Relaxed structures: Fm-3m Ag(100) on Fm-3m NaF(100)

5 cells of Ag(100) on 4 of NaF(100), with [031] along [011]; the film is strained by −0.4% and −0.4% in the plane and +0.5% along its normal. The learned potential PET-MAD placed the film on the substrate, for up to three pairs of terminations. DFT then relaxed up to 6 Å on each side of the interface, with the rest of the substrate held and the rest of the film rigid, and the same atoms of each slab alone.

The interface (Ag30F32Na32), relaxed in r2SCAN+rVV10:
94
Lattice="6.4288 0 0 0 6.4288 0 0 0 43.2" pbc="T T F"
Na 1.608 1.605 7.122
Na 4.822 1.605 7.122
F 0.002 3.213 7.086
F 3.216 3.213 7.086
Na 1.608 4.819 7.122
Na 4.822 4.819 7.122
F 0.002 6.427 7.086
F 3.216 6.427 7.086
Na 0.006 0.003 9.397
Na 3.22 0.003 9.397
F 1.615 1.611 9.403
F 4.829 1.611 9.403
Na 0.006 3.217 9.397
Na 3.22 3.217 9.397
F 1.615 4.825 9.403
F 4.829 4.825 9.403
F 0 0 11.691
F 3.214 0 11.691
Na 1.607 1.607 11.691
Na 4.822 1.607 11.691
F 0 3.214 11.691
F 3.214 3.214 11.691
Na 1.607 4.822 11.691
Na 4.822 4.822 11.691
Na 0 0 13.964
Na 3.214 0 13.964
F 1.607 1.607 13.964
F 4.822 1.607 13.964
Na 0 3.214 13.964
Na 3.214 3.214 13.964
F 1.607 4.822 13.964
F 4.822 4.822 13.964
F 0 0 16.237
F 3.214 0 16.237
Na 1.607 1.607 16.237
Na 4.822 1.607 16.237
F 0 3.214 16.237
F 3.214 3.214 16.237
Na 1.607 4.822 16.237
Na 4.822 4.822 16.237
Na 0 0.004 18.524
Na 3.213 0.002 18.524
F 1.607 1.61 18.524
F 4.821 1.61 18.523
Na 0.001 3.217 18.524
Na 3.212 3.218 18.524
F 1.606 4.824 18.524
F 4.822 4.824 18.523
F 0.004 0.004 20.81
F 3.209 0.003 20.809
Na 1.608 1.614 20.816
Na 4.821 1.614 20.808
F 0.004 3.218 20.814
F 3.209 3.221 20.811
Na 1.604 4.823 20.817
Na 4.822 4.822 20.809
Na 3.217 0.017 23.081
F 1.621 1.624 23.125
F 4.83 1.612 23.08
Na 3.22 3.236 23.098
Na 6.425 3.205 23.113
F 1.589 4.829 23.135
F 4.816 4.82 23.084
Na 6.42 6.426 23.086
Ag 2.199 2.113 25.93
Ag 0.963 4.739 25.913
Ag 6.046 0.885 26.008
Ag 4.788 3.45 25.979
Ag 3.528 5.996 26.045
Ag 1.569 0.22 27.981
Ag 4.133 1.524 27.992
Ag 0.3 2.808 27.969
Ag 2.848 4.061 27.975
Ag 5.458 5.357 27.989
Ag 6.074 0.87 30.03
Ag 2.215 2.148 30.039
Ag 4.792 3.439 30.034
Ag 0.938 4.723 30.041
Ag 3.508 6.005 30.025
Ag 1.577 0.223 32.081
Ag 4.148 1.508 32.081
Ag 0.291 2.794 32.081
Ag 2.862 4.08 32.081
Ag 5.434 5.366 32.081
Ag 6.074 0.864 34.139
Ag 2.217 2.15 34.139
Ag 4.788 3.436 34.139
Ag 0.931 4.721 34.139
Ag 3.503 6.007 34.139
Ag 1.573 0.222 36.159
Ag 4.144 1.508 36.159
Ag 0.287 2.794 36.159
Ag 2.859 4.08 36.159
Ag 5.43 5.365 36.159

The strained slab of Fm-3m Ag(100) alone (Ag30), relaxed in r2SCAN+rVV10:
30
Lattice="6.4288 0 0 0 6.4288 0 0 0 24" pbc="T T F"
Ag 6.074 0.867 6.897
Ag 2.217 2.153 6.897
Ag 4.788 3.438 6.897
Ag 0.931 4.724 6.897
Ag 3.502 6.01 6.897
Ag 1.575 0.223 8.918
Ag 4.147 1.509 8.918
Ag 0.289 2.795 8.918
Ag 2.861 4.08 8.918
Ag 5.432 5.366 8.918
Ag 6.077 0.866 10.976
Ag 2.22 2.152 10.976
Ag 4.791 3.437 10.976
Ag 0.934 4.723 10.976
Ag 3.505 6.009 10.976
Ag 1.578 0.223 13.024
Ag 4.149 1.509 13.024
Ag 0.292 2.795 13.024
Ag 2.864 4.08 13.024
Ag 5.435 5.366 13.024
Ag 6.076 0.865 15.083
Ag 2.218 2.151 15.083
Ag 4.79 3.436 15.083
Ag 0.932 4.722 15.083
Ag 3.504 6.008 15.083
Ag 1.574 0.223 17.103
Ag 4.146 1.509 17.103
Ag 0.288 2.794 17.103
Ag 2.86 4.08 17.103
Ag 5.431 5.366 17.103
